Relaxed point defects in InTl3O6 (R3)

Each is one defect in a periodic cell, named by the atoms that it adds and removes. Nearby atoms may have rearranged, and its site needn't be the most stable one. Unless it was free, the lattice is the bulk crystal's, which may come from another functional.

One O vacancy (In6O35Tl18, charge +2), loosely relaxed in r2SCAN:
59
Lattice="-2.8555 8.2431 -4.9364 -5.711 6.5945 4.9364 5.711 6.5945 4.9364" pbc="T T T"
O -1.68 9.897 -3.616
Tl -2.98 8.212 -3.054
O -3.582 9.595 -1.221
O -0.795 11.714 -1.193
O -4.085 13.23 -1.189
O -0.864 4.693 -1.116
Tl -2.872 11.543 -0.445
Tl 0.099 6.444 -0.294
In -5.701 13.19 0.339
In -0.033 13.167 0.325
In 0.019 3.242 0.391
In -2.996 8.255 0.446
O -1.682 6.73 1.147
O 0.892 8.025 1.193
O -4.893 8.055 1.248
O -2.027 9.98 1.169
O -4.571 11.579 1.228
O -1.967 12.965 1.225
O -1.912 3.067 1.306
O 0.772 5.004 1.341
O 1.152 11.663 1.283
O -7.593 13.017 1.342
O 0.68 14.947 1.289
O -4.949 14.961 1.313
Tl -2.836 4.944 1.983
Tl 0.021 9.904 1.989
Tl -2.827 14.844 1.981
Tl -5.767 9.909 2.052
Tl -2.854 11.522 2.846
Tl -5.607 16.597 2.774
Tl 0.014 6.612 2.913
Tl 2.837 11.546 2.922
Tl -0.001 16.505 2.933
O 2.029 6.348 3.748
O -3.677 6.363 3.728
O -0.799 8.469 3.735
O 1.641 9.896 3.737
O -0.835 11.314 3.717
O -3.68 13.401 3.746
O 4.921 8.432 3.82
O -4.083 9.92 3.77
O 2.143 13.473 3.766
O -1.221 14.865 3.755
O -3.713 16.243 3.765
O -0.81 18.363 3.781
O -4.062 19.796 3.777
Tl -2.847 8.241 4.496
Tl -0.002 13.19 4.487
Tl 2.846 8.242 4.558
Tl -2.85 18.138 4.568
In 0.014 9.914 5.254
In -2.847 14.836 5.278
O -1.932 9.73 6.117
O 0.824 11.703 6.138
O 1.13 8.355 6.205
O -1.71 13.269 6.176
O -2.109 16.621 6.214
Tl -2.839 11.569 6.931
Tl -0.007 13.173 7.805

One Tl vacancy (In6O36Tl17, charge -3), loosely relaxed in r2SCAN:
59
Lattice="-2.8555 8.2431 -4.9364 -5.711 6.5945 4.9364 5.711 6.5945 4.9364" pbc="T T T"
Tl -2.661 8.311 -2.877
O -4.072 13.129 -1.259
O -0.813 4.777 -1.225
O -1.291 8.281 -1.091
O -3.736 9.659 -1.15
O -0.739 11.849 -1.035
Tl 0 6.731 -0.47
Tl -2.742 11.506 -0.486
In -0.024 3.383 0.272
In -2.869 8.215 0.349
In -5.732 13.096 0.254
In -0.037 13.261 0.42
O 1.034 1.859 1.226
O -1.957 3.12 1.191
O -4.787 8.009 1.249
O -4.55 11.568 1.186
O -7.666 12.98 1.198
O -4.981 14.789 1.213
O 0.795 5.105 1.255
O -1.705 6.662 1.264
O 0.957 8.026 1.314
O -2.089 10.011 1.268
O 1.136 11.652 1.284
O -1.987 13.074 1.314
O 0.873 14.996 1.26
Tl -0.001 9.883 1.892
Tl -2.864 4.961 1.985
Tl -5.679 9.885 1.992
Tl -3.026 14.936 2.096
Tl 2.873 11.567 2.836
Tl 0.001 16.461 2.847
Tl -0.022 6.594 2.909
Tl -2.849 11.534 2.86
O -3.69 6.382 3.747
O 4.897 8.492 3.704
O -4.036 9.899 3.749
O 1.67 9.907 3.707
O -0.796 11.302 3.674
O -0.866 18.32 3.696
O 2.013 6.393 3.771
O -0.848 8.436 3.756
O -3.63 13.35 3.823
O 2.04 13.382 3.758
O -1.176 14.841 3.788
O -4.06 19.845 3.805
O -3.664 16.133 3.885
Tl -2.985 18.053 4.429
Tl 2.87 8.243 4.518
Tl -0.006 13.165 4.523
Tl -2.858 8.24 4.86
In 0.045 9.888 5.18
In -2.797 14.796 5.337
O 1.137 8.309 6.181
O -1.779 9.727 6.174
O 0.802 11.656 6.152
O -1.71 13.193 6.224
O -2.036 16.605 6.217
Tl -2.887 11.357 7.03
Tl 0.012 13.184 7.833

One Tl vacancy (In6O36Tl17, charge -2, atomic moments summing to 0.8 μB), loosely relaxed in r2SCAN:
59
Lattice="-2.8555 8.2431 -4.9364 -5.711 6.5945 4.9364 5.711 6.5945 4.9364" pbc="T T T"
Tl -2.654 8.32 -2.859
O -0.823 4.766 -1.193
O -4.076 13.136 -1.242
O -1.289 8.279 -1.087
O -3.733 9.658 -1.142
O -0.831 11.904 -1.098
Tl 0.002 6.721 -0.469
Tl -2.876 11.511 -0.394
In -0.025 3.372 0.29
In -5.756 13.115 0.273
In -2.857 8.211 0.356
In 0.009 13.263 0.467
O 1.042 1.833 1.2
O -1.952 3.106 1.213
O -4.583 11.6 1.239
O 1.118 11.616 1.244
O -7.684 12.987 1.209
O -4.946 14.809 1.171
O 0.807 5.094 1.277
O -1.699 6.657 1.274
O -4.774 8.017 1.255
O 0.962 8.018 1.302
O -2.086 10.025 1.258
O -1.962 13.035 1.29
O 0.878 15.004 1.264
Tl -0.004 9.858 1.925
Tl -2.867 4.953 1.981
Tl -5.688 9.881 2.008
Tl -3.015 14.913 2.079
Tl 2.869 11.562 2.828
Tl -0.027 6.588 2.902
Tl -2.843 11.523 2.891
Tl -0.005 16.459 2.862
O -3.694 6.371 3.743
O 4.88 8.482 3.714
O 1.678 9.883 3.711
O -0.785 11.297 3.678
O -0.847 18.325 3.708
O 2.014 6.295 3.776
O -0.831 8.428 3.761
O -4.047 9.901 3.755
O -3.63 13.354 3.819
O 2.048 13.376 3.752
O -1.164 14.819 3.765
O -3.615 16.155 3.839
O -4.091 19.833 3.778
Tl -2.964 18.077 4.414
Tl 2.869 8.226 4.537
Tl 0.014 13.163 4.531
Tl -2.858 8.239 4.846
In 0.049 9.882 5.19
In -2.801 14.831 5.311
O -1.809 9.761 6.138
O 1.149 8.294 6.167
O 0.792 11.652 6.161
O -1.686 13.261 6.221
O -2.037 16.622 6.217
Tl -2.83 11.456 6.91
Tl 0.022 13.192 7.848

One In vacancy (In5O36Tl18, charge -3), loosely relaxed in r2SCAN:
59
Lattice="-2.8555 8.2431 -4.9364 -5.711 6.5945 4.9364 5.711 6.5945 4.9364" pbc="T T T"
Tl -2.853 8.235 -2.649
O -0.82 4.711 -1.187
O -1.098 8.413 -1.194
O -3.874 9.652 -1.189
O -0.825 11.763 -1.185
O -4.049 13.088 -1.137
Tl -0.182 6.656 -0.348
Tl -2.854 11.353 -0.322
In -0.005 3.287 0.335
In -5.713 13.186 0.325
In -0.006 13.179 0.345
O 1.103 1.695 1.237
O -1.966 3.132 1.195
O 0.795 5.044 1.242
O 1.124 11.556 1.165
O -7.647 13.011 1.239
O -1.927 13.037 1.238
O 0.806 14.933 1.248
O -4.886 14.98 1.169
O 0.965 8.04 1.265
O -4.603 11.656 1.302
O -1.571 6.642 1.42
O -4.9 7.934 1.403
O -2.126 10.194 1.445
Tl -2.849 5.029 1.948
Tl -0.095 9.816 1.917
Tl -5.607 9.862 1.959
Tl -2.857 14.837 1.982
Tl 2.869 11.429 2.807
Tl -5.668 16.533 2.784
Tl -0.058 16.536 2.829
Tl -0.002 6.506 2.95
Tl -2.801 11.642 2.986
O 1.621 9.836 3.691
O 2.158 13.224 3.727
O -3.747 13.429 3.748
O -1.211 14.833 3.74
O -3.643 16.268 3.703
O -0.846 18.392 3.728
O -4.104 19.802 3.726
O -3.697 6.338 3.767
O 2.007 6.356 3.764
O -0.793 8.455 3.787
O 4.878 8.484 3.765
O -4.058 9.939 3.801
O -0.75 11.407 3.781
Tl -2.876 8.239 4.429
Tl 2.861 8.232 4.539
Tl -2.854 18.157 4.536
Tl 0.182 13.305 4.584
In 0.004 9.932 5.214
In -2.856 14.82 5.235
O -2.028 16.59 6.145
O 1.133 8.351 6.174
O -1.924 9.707 6.152
O 0.787 11.625 6.223
O -1.766 13.251 6.175
Tl -2.884 11.544 6.911
Tl -0.052 13.183 7.858

One In vacancy (In5O36Tl18, charge -2, atomic moments summing to 0.9 μB), loosely relaxed in r2SCAN:
59
Lattice="-2.8555 8.2431 -4.9364 -5.711 6.5945 4.9364 5.711 6.5945 4.9364" pbc="T T T"
Tl -2.856 8.239 -2.652
O -0.811 4.71 -1.188
O -1.106 8.417 -1.181
O -3.878 9.65 -1.167
O -0.823 11.761 -1.175
O -4.056 13.105 -1.143
Tl -0.18 6.659 -0.355
Tl -2.859 11.367 -0.361
In 0.001 3.289 0.337
In -5.723 13.193 0.321
In -0.005 13.178 0.353
O 1.106 1.7 1.241
O -1.96 3.129 1.2
O 0.796 5.051 1.248
O 1.124 11.56 1.18
O -7.647 13.009 1.245
O -1.939 13.009 1.241
O -4.888 14.978 1.172
O 0.97 8.029 1.265
O -4.583 11.66 1.288
O 0.801 14.933 1.255
O -1.573 6.633 1.416
O -4.903 7.95 1.391
O -2.105 10.18 1.438
Tl -2.86 5.019 1.944
Tl -0.055 9.813 1.933
Tl -5.62 9.878 1.962
Tl -2.857 14.838 1.979
Tl 2.874 11.438 2.816
Tl -5.668 16.53 2.789
Tl -0.061 16.533 2.833
Tl 0 6.513 2.944
Tl -2.819 11.636 2.965
O 1.627 9.845 3.709
O 2.159 13.231 3.744
O -1.214 14.824 3.735
O -3.645 16.261 3.712
O -0.848 18.395 3.725
O -4.099 19.807 3.728
O -3.709 6.344 3.754
O 2.004 6.352 3.773
O -0.792 8.453 3.777
O 4.89 8.479 3.758
O -4.052 9.948 3.79
O -0.779 11.391 3.765
O -3.737 13.418 3.754
Tl -2.877 8.238 4.434
Tl 2.866 8.23 4.544
Tl -2.855 18.153 4.541
Tl 0.175 13.301 4.56
In -0.003 9.921 5.219
In -2.844 14.821 5.242
O 1.13 8.347 6.178
O -1.929 9.705 6.154
O 0.769 11.64 6.206
O -1.746 13.247 6.174
O -2.028 16.593 6.151
Tl -2.882 11.542 6.918
Tl -0.051 13.187 7.844

One interstitial O atom (In6O37Tl18, charge -2), loosely relaxed in r2SCAN:
61
Lattice="-2.8555 8.2431 -4.9364 -5.711 6.5945 4.9364 5.711 6.5945 4.9364" pbc="T T T"
O -1.488 10.168 -3.395
Tl -2.887 8.387 -3.078
Tl 0.058 9.853 -1.893
O -3.681 9.671 -1.187
O -0.844 4.626 -1.122
O -1.21 8.21 -1.141
O -0.785 11.765 -1.062
O -4.052 13.215 -1.14
Tl 0.022 6.568 -0.359
Tl -2.859 11.543 -0.361
O -0.441 1.251 -0.15
In -2.848 8.235 0.318
In -5.725 13.21 0.345
In 0.037 3.271 0.446
In -0.043 13.198 0.415
O -4.769 8.062 1.238
O -1.93 3.128 1.305
O 0.781 5.07 1.318
O -1.673 6.7 1.288
O 0.968 8.045 1.308
O -2.087 10.004 1.274
O -4.593 11.627 1.28
O 1.115 11.63 1.282
O -1.976 12.973 1.334
O -7.652 13.113 1.264
O -4.906 14.926 1.304
O -1.708 16.554 1.291
O 0.608 14.872 1.499
Tl -2.863 4.998 2.014
Tl -5.749 9.913 1.992
Tl 0.001 9.882 2.027
Tl -2.849 14.847 2.119
Tl 2.87 11.565 2.835
Tl -0.033 16.513 2.946
Tl 0.024 6.618 2.959
Tl -2.874 11.525 2.956
O -0.813 11.248 3.708
O -0.788 18.416 3.727
O 2.021 6.343 3.812
O -3.681 6.397 3.754
O -0.809 8.459 3.797
O -4.104 9.87 3.793
O 1.681 9.928 3.792
O -3.663 13.391 3.814
O 2.066 13.389 3.782
O -3.685 16.214 3.845
O -4.107 19.852 3.794
O -1.229 14.885 3.89
Tl 0.031 13.157 4.481
Tl -2.894 18.228 4.453
Tl 3.001 8.235 4.558
Tl -2.852 8.231 4.661
In 0.06 9.894 5.285
In -2.717 14.854 5.541
O -1.72 12.945 5.931
O -2.034 16.941 5.961
O 0.794 11.685 6.219
O -1.806 9.654 6.274
Tl -2.863 11.448 6.992
O -1.642 15.005 7.518
Tl -0.09 13.318 7.796

One interstitial O atom (In6O37Tl18, charge -1, atomic moments summing to 0.9 μB), loosely relaxed in r2SCAN:
61
Lattice="-2.8555 8.2431 -4.9364 -5.711 6.5945 4.9364 5.711 6.5945 4.9364" pbc="T T T"
O -1.566 10.091 -3.472
Tl -2.9 8.343 -3.066
Tl 0.035 9.849 -1.937
O -1.207 8.213 -1.154
O -3.681 9.669 -1.169
O -0.821 4.647 -1.136
O -0.783 11.753 -1.088
O -4.058 13.211 -1.149
Tl 0.025 6.579 -0.357
Tl -2.849 11.546 -0.368
O -0.514 1.285 -0.3
In -2.837 8.236 0.325
In -5.724 13.221 0.348
In 0.026 3.282 0.416
In -0.025 13.186 0.404
O -1.923 3.112 1.308
O 0.786 5.065 1.314
O -1.673 6.693 1.283
O 0.974 8.04 1.317
O -4.769 8.061 1.256
O -2.078 10.007 1.281
O 1.138 11.627 1.292
O -4.564 11.666 1.284
O -1.956 12.976 1.324
O -7.66 13.065 1.256
O -4.907 14.943 1.298
O -1.719 16.574 1.323
O 0.632 14.88 1.488
Tl -2.85 4.982 2.022
Tl -5.669 9.948 1.979
Tl 0.009 9.883 2.031
Tl -2.848 14.841 2.101
Tl 2.88 11.547 2.879
Tl 0.021 6.611 2.952
Tl -2.851 11.535 2.954
Tl -0.022 16.509 2.974
O -0.815 11.264 3.734
O -3.68 6.382 3.754
O 2.025 6.35 3.817
O -0.8 8.461 3.798
O -4.099 9.88 3.784
O 1.66 9.933 3.813
O -3.645 13.394 3.827
O 2.074 13.397 3.778
O -3.693 16.221 3.838
O -0.801 18.393 3.768
O -4.1 19.83 3.786
O -1.226 14.872 3.871
Tl 0.037 13.168 4.478
Tl -2.895 18.191 4.485
Tl -2.85 8.231 4.615
Tl 2.91 8.241 4.617
In 0.031 9.897 5.301
In -2.752 14.832 5.475
O -1.688 13.031 6.033
O -2.036 16.834 6.03
O 0.808 11.68 6.209
O -1.863 9.657 6.251
Tl -2.866 11.467 6.996
O -1.637 15.178 7.611
Tl -0.055 13.263 7.767

One interstitial Tl atom (In6O36Tl19, charge +3), loosely relaxed in r2SCAN:
61
Lattice="-2.8555 8.2431 -4.9364 -5.711 6.5945 4.9364 5.711 6.5945 4.9364" pbc="T T T"
Tl -2.849 8.143 -2.996
Tl -2.865 11.514 -2.373
O -0.821 4.784 -1.391
O -1.268 8.292 -1.238
O -3.701 9.83 -1.11
O -0.954 11.65 -1.127
O -3.903 13.103 -1.132
Tl -0.064 6.607 -0.449
In -0.085 3.237 -0.193
In -2.849 8.199 0.308
Tl -2.775 11.53 0.343
In -5.717 13.175 0.293
In 0.048 13.189 0.351
O 0.975 1.762 1.176
O -1.822 3.149 1.196
O 0.798 4.861 1.161
O -1.695 6.608 1.232
O -4.794 8.003 1.154
O 1.125 11.572 1.215
O -7.653 12.942 1.166
O -4.928 14.937 1.226
O 0.802 15.014 1.218
O 0.89 7.987 1.256
O -2.104 9.825 1.496
O -4.616 11.736 1.463
O -1.726 12.989 1.559
Tl -5.73 9.873 1.666
Tl -2.941 4.942 1.944
Tl 0.017 9.877 2.046
Tl -2.864 14.803 2.017
Tl 2.833 11.515 2.823
Tl -0.029 6.619 2.864
Tl -5.659 16.442 2.882
Tl -0.042 16.418 2.865
Tl -2.903 11.488 3.351
O 4.718 8.427 3.482
O -4.081 9.717 3.546
O 1.969 6.245 3.747
O -3.684 6.332 3.713
O 2.051 13.418 3.696
O -3.676 16.219 3.722
O -0.74 18.337 3.712
O -4.091 19.778 3.74
O -0.755 8.434 3.813
O 1.649 9.923 3.789
O -0.831 11.243 3.823
O -3.706 13.406 3.804
O -1.235 14.857 3.793
Tl -2.812 8.186 4.497
Tl 2.761 8.172 4.47
Tl -0.012 13.169 4.46
Tl -2.84 18.12 4.456
In -0.011 9.856 5.33
In -2.882 14.823 5.301
O -1.726 13.233 6.131
O -2.107 16.633 6.105
O 1.163 8.295 6.187
O -2.005 9.644 6.183
O 0.73 11.655 6.2
Tl -2.809 11.554 6.949
Tl -0.007 13.191 7.776

One interstitial In atom (In7O36Tl18, charge +3), loosely relaxed in r2SCAN:
61
Lattice="-2.8555 8.2431 -4.9364 -5.711 6.5945 4.9364 5.711 6.5945 4.9364" pbc="T T T"
O -1.72 9.956 -3.643
Tl -2.848 8.257 -2.823
Tl -0.014 9.885 -2.042
O -0.783 11.808 -1.164
O -0.867 4.624 -1.122
O -1.202 8.297 -1.077
O -4.08 13.214 -1.089
O -3.682 9.62 -1.041
Tl -0.078 6.551 -0.383
Tl -2.844 11.538 -0.393
In 0.03 3.315 0.433
In -5.726 13.202 0.431
In 0.021 13.204 0.386
In -2.869 8.222 0.462
O -1.921 12.968 1.23
O -4.937 15.009 1.231
O 0.807 5.141 1.313
O -1.688 6.664 1.32
O -4.861 8.02 1.341
O 1.035 8.132 1.251
O -2.133 10.021 1.342
O -4.567 11.618 1.268
O 1.165 11.592 1.321
O -7.67 12.962 1.332
O 0.763 14.877 1.502
O -1.698 16.685 1.496
O -1.786 3.086 1.564
Tl -2.845 14.855 1.725
Tl -0.087 9.917 2.002
Tl -2.858 4.924 2.083
Tl -5.659 9.94 2.079
Tl 2.847 8.229 2.6
Tl -2.856 11.568 2.92
Tl -0.03 6.548 2.951
Tl 2.833 11.58 2.957
Tl -0.032 16.471 3.36
O -3.839 13.404 3.555
O -1.205 14.69 3.614
O -3.66 16.367 3.606
O -3.661 6.359 3.793
O -0.724 8.475 3.77
O -4.097 9.913 3.821
O -0.812 11.288 3.786
O -4.125 19.862 3.763
O 4.702 8.356 3.924
O 1.885 9.793 3.942
O 2.089 13.405 3.877
O -0.846 18.38 3.877
O 2.011 6.642 3.973
Tl -2.829 8.263 4.527
Tl 0.036 13.153 4.591
Tl -2.913 18.184 4.576
In -2.926 14.819 4.802
In 2.928 8.265 5.31
In 0.027 9.887 5.307
O -1.916 9.654 6.17
O 0.779 11.665 6.245
O -1.886 13.314 6.169
O -2.05 16.43 6.168
Tl -2.832 11.445 6.931
Tl 0.056 13.183 7.916

O in place of one Tl atom (In6O37Tl17, charge +1, atomic moments summing to 1.7 μB), loosely relaxed in r2SCAN:
60
Lattice="-2.8555 8.2431 -4.9364 -5.711 6.5945 4.9364 5.711 6.5945 4.9364" pbc="T T T"
Tl -2.82 8.327 -2.976
O 0.233 9.645 -1.595
O -0.852 4.738 -1.191
O -3.672 9.625 -1.183
O -0.856 11.912 -1.159
O -0.622 8.72 -1.078
Tl -2.902 11.512 -0.415
Tl 0.101 6.524 -0.322
In -0.034 3.285 0.302
In -5.729 13.156 0.28
In -2.967 8.267 0.431
In 0.008 13.218 0.43
O -1.657 6.744 1.104
O 1.062 1.761 1.214
O -1.967 3.089 1.228
O -4.902 8.055 1.19
O -2.049 9.996 1.199
O -4.592 11.586 1.226
O -4.87 14.833 1.159
O 0.78 5.024 1.302
O 0.995 7.975 1.331
O 1.142 11.622 1.266
O -1.949 12.92 1.255
O -7.617 13.03 1.332
O 0.765 14.993 1.279
Tl -2.904 14.792 1.93
Tl -2.83 4.973 1.952
Tl 0.014 9.837 1.967
Tl -5.769 9.924 2
Tl -0.01 6.591 2.944
Tl -2.847 11.478 2.886
Tl 2.83 11.582 2.909
Tl -0.027 16.494 2.876
O -1.241 4.91 3.662
O -3.665 6.382 3.701
O -0.814 8.459 3.727
O 4.845 8.482 3.674
O -4.065 9.888 3.747
O 1.674 9.898 3.717
O -0.777 11.344 3.676
O 2.136 13.519 3.729
O -1.334 14.89 3.72
O 2.016 6.253 3.773
O -3.639 13.395 3.777
O -4.187 16.173 3.839
O -0.872 18.322 3.755
O -4.066 19.812 3.795
Tl 2.835 8.209 4.531
Tl -0.005 13.214 4.478
Tl -2.888 18.201 4.588
Tl -2.836 8.244 4.808
In 0.05 9.922 5.219
In -2.812 14.731 5.356
O -1.801 9.729 6.144
O 0.853 11.713 6.112
O -2.155 16.626 6.072
O 1.117 8.297 6.178
O -1.671 13.196 6.206
Tl -2.826 11.424 6.89
Tl 0.029 13.189 7.817

O in place of one Tl atom (In6O37Tl17, charge -1), loosely relaxed in r2SCAN:
60
Lattice="-2.8555 8.2431 -4.9364 -5.711 6.5945 4.9364 5.711 6.5945 4.9364" pbc="T T T"
Tl -2.775 8.352 -2.97
O -0.812 4.834 -1.185
O -3.488 6.891 -1.225
O -3.763 9.663 -1.158
O -1.154 8.743 -1.06
O -0.852 11.206 -1.14
O -0.277 9.92 -0.821
Tl 0.045 6.695 -0.385
Tl -2.939 11.536 -0.358
In -0.047 3.36 0.29
In -5.779 13.141 0.257
In -2.897 8.294 0.385
In -0.003 13.218 0.412
O 1.036 1.823 1.201
O -1.972 3.127 1.193
O -1.656 6.736 1.165
O -4.801 8.016 1.235
O -4.606 11.629 1.248
O 1.123 11.633 1.239
O -7.709 13.023 1.186
O -1.971 13.002 1.198
O -5.002 14.818 1.217
O 0.814 14.998 1.209
O 0.81 5.054 1.312
O 0.994 8.017 1.272
O -2.147 10.032 1.338
Tl -0.016 9.864 1.903
Tl -2.829 4.984 1.962
Tl -5.673 9.893 2.015
Tl -3.011 14.911 2.01
Tl 2.884 11.569 2.809
Tl -0.039 16.479 2.829
Tl 0.014 6.599 2.907
Tl -2.834 11.533 2.92
O -1.23 4.939 3.686
O 2.027 6.192 3.733
O -3.703 6.389 3.693
O -0.826 8.43 3.729
O 4.875 8.477 3.703
O 1.689 9.892 3.662
O -0.758 11.323 3.664
O -1.118 14.765 3.702
O -0.842 18.353 3.683
O -4.138 19.771 3.746
O -4.06 9.907 3.769
O -3.641 13.377 3.782
O -3.453 16.134 3.793
Tl -2.94 18.069 4.418
Tl 2.849 8.192 4.47
Tl 0.094 13.181 4.488
Tl -2.858 8.236 4.822
In 0.072 9.895 5.163
In -2.732 14.819 5.286
O 1.16 8.277 6.09
O -1.775 9.735 6.133
O 0.841 11.685 6.097
O -1.678 13.22 6.195
O -2.01 16.632 6.207
Tl -2.831 11.402 6.899
Tl -0.008 13.167 7.806

O in place of one Tl atom (In6O37Tl17, charge -3), loosely relaxed in r2SCAN:
60
Lattice="-2.8555 8.2431 -4.9364 -5.711 6.5945 4.9364 5.711 6.5945 4.9364" pbc="T T T"
O -2.581 7.645 -4.066
Tl -0.206 9.808 -2.125
O -0.88 4.74 -1.229
O -4.013 13.187 -1.214
O -0.791 11.739 -1.137
O -1.149 8.223 -1.049
O -3.749 9.745 -0.963
Tl 0.034 6.586 -0.399
Tl -2.821 11.56 -0.354
In -0.015 3.309 0.312
In -2.862 8.232 0.255
In -5.636 13.207 0.251
In 0.034 13.216 0.365
O 1.268 1.891 1.132
O -7.64 12.993 1.066
O 0.531 15.073 1.146
O -1.924 3.145 1.234
O 0.786 5.093 1.208
O -4.891 14.932 1.246
O -1.699 6.686 1.272
O 0.959 8.061 1.335
O -2.052 9.999 1.305
O 1.144 11.632 1.263
O -4.596 11.691 1.309
O -1.927 12.994 1.286
O -4.738 8.034 1.384
Tl -2.888 4.957 1.936
Tl -5.709 9.884 1.965
Tl 0.005 9.916 2.023
Tl -2.845 14.878 2.062
Tl 0.151 16.403 2.838
Tl -0.033 6.612 2.875
Tl -2.836 11.559 2.892
Tl 2.815 11.695 2.852
O 1.968 6.325 3.712
O -3.525 6.364 3.67
O 4.878 8.507 3.741
O -4.092 9.981 3.701
O -0.748 18.304 3.744
O -4.136 19.713 3.721
O -0.815 8.485 3.785
O 1.635 9.949 3.792
O -0.84 11.34 3.814
O -3.61 13.408 3.814
O -1.216 14.897 3.837
O -3.817 16.196 3.784
O 1.952 13.286 3.987
Tl -2.841 18.029 4.389
Tl -2.859 8.313 4.543
Tl 2.783 8.255 4.526
Tl -0.051 13.212 4.767
In -0.011 9.93 5.305
In -2.86 14.86 5.326
O -1.902 9.71 6.229
O -2.089 16.666 6.202
O 1.063 8.399 6.276
O -1.737 13.327 6.306
O 0.703 11.642 6.366
Tl -2.864 11.526 6.947
Tl 0.037 13.164 8.227

O in place of one Tl atom (In6O37Tl17, charge +2, atomic moments summing to 0.9 μB), loosely relaxed in r2SCAN:
60
Lattice="-2.8555 8.2431 -4.9364 -5.711 6.5945 4.9364 5.711 6.5945 4.9364" pbc="T T T"
Tl -2.829 8.316 -2.974
O 0.148 9.735 -1.574
O -0.837 4.737 -1.201
O -3.673 9.621 -1.195
O -0.681 8.793 -1.079
O -0.777 11.785 -1.149
Tl -2.852 11.499 -0.444
Tl 0.091 6.539 -0.322
In -0.026 3.282 0.293
In -5.696 13.139 0.302
In -2.972 8.263 0.434
In 0.005 13.202 0.405
O -1.658 6.736 1.111
O 1.077 1.747 1.195
O -1.96 3.081 1.218
O -4.911 8.041 1.188
O -2.047 9.985 1.207
O -4.566 11.563 1.222
O -1.948 12.913 1.241
O -4.877 14.843 1.174
O 0.772 5.018 1.303
O 0.981 7.977 1.33
O 1.162 11.639 1.283
O -7.598 13.032 1.334
O 0.769 14.981 1.263
Tl 0.016 9.856 1.948
Tl -2.895 14.798 1.925
Tl -2.811 4.958 1.958
Tl -5.767 9.919 1.99
Tl -0.012 6.597 2.945
Tl -2.847 11.491 2.881
Tl 2.838 11.576 2.924
Tl -0.025 16.495 2.872
O -1.229 4.907 3.668
O -3.652 6.42 3.727
O 4.863 8.483 3.661
O 1.666 9.88 3.707
O -0.777 11.337 3.684
O 2.136 13.508 3.741
O -1.339 14.898 3.721
O 2.013 6.272 3.779
O -0.839 8.46 3.758
O -4.033 9.884 3.763
O -3.66 13.429 3.757
O -0.854 18.353 3.751
O -4.058 19.787 3.755
O -4.299 16.258 3.863
Tl 2.848 8.2 4.522
Tl -0.008 13.215 4.46
Tl -2.861 18.213 4.618
Tl -2.837 8.23 4.803
In 0.073 9.928 5.214
In -2.813 14.72 5.363
O -1.822 9.703 6.125
O 0.865 11.709 6.13
O -2.157 16.616 6.068
O 1.112 8.311 6.197
O -1.688 13.156 6.187
Tl -2.87 11.427 6.94
Tl 0.01 13.183 7.795

O in place of one Tl atom (In6O37Tl17, charge -2, atomic moments summing to 0.8 μB), loosely relaxed in r2SCAN:
60
Lattice="-2.8555 8.2431 -4.9364 -5.711 6.5945 4.9364 5.711 6.5945 4.9364" pbc="T T T"
O -2.538 7.641 -3.835
Tl -0.183 9.811 -2.126
O -0.886 4.727 -1.22
O -4.021 13.18 -1.229
O -0.761 11.738 -1.124
O -1.123 8.267 -0.986
O -3.777 9.748 -0.951
Tl 0.024 6.579 -0.402
Tl -2.812 11.554 -0.365
In -5.617 13.214 0.235
In -0.02 3.294 0.31
In -2.866 8.235 0.258
In 0.031 13.202 0.374
O 1.265 1.881 1.147
O -1.93 3.143 1.248
O 0.776 5.087 1.195
O -4.899 14.941 1.245
O 0.533 15.055 1.157
O -1.703 6.696 1.293
O -4.767 8.045 1.344
O 0.973 8.056 1.343
O -2.071 10.007 1.306
O 1.181 11.627 1.257
O -4.595 11.712 1.315
O -1.929 12.991 1.273
O -7.584 13.06 1.267
Tl -2.889 4.97 1.929
Tl -5.706 9.92 1.951
Tl -0.009 9.896 1.979
Tl -2.845 14.873 2.045
Tl 0.136 16.422 2.836
Tl -0.022 6.608 2.87
Tl -2.842 11.563 2.899
Tl 2.791 11.606 2.903
O 1.99 6.295 3.687
O -3.608 6.355 3.694
O 4.864 8.503 3.728
O -4.105 9.969 3.689
O -0.838 8.468 3.786
O 1.624 9.886 3.773
O -0.819 11.326 3.764
O -3.619 13.415 3.8
O -1.223 14.906 3.814
O -3.826 16.187 3.782
O -0.784 18.321 3.784
O -4.047 19.781 3.795
O 1.989 13.259 4
Tl -2.863 18.022 4.343
Tl 2.787 8.227 4.543
Tl -2.871 8.309 4.54
Tl -0.047 13.216 4.675
In -0.019 9.924 5.285
In -2.859 14.862 5.314
O -1.891 9.735 6.248
O -2.09 16.698 6.166
O 1.056 8.412 6.293
O 0.713 11.646 6.317
O -1.729 13.305 6.256
Tl -2.871 11.522 6.96
Tl 0.023 13.22 8.01
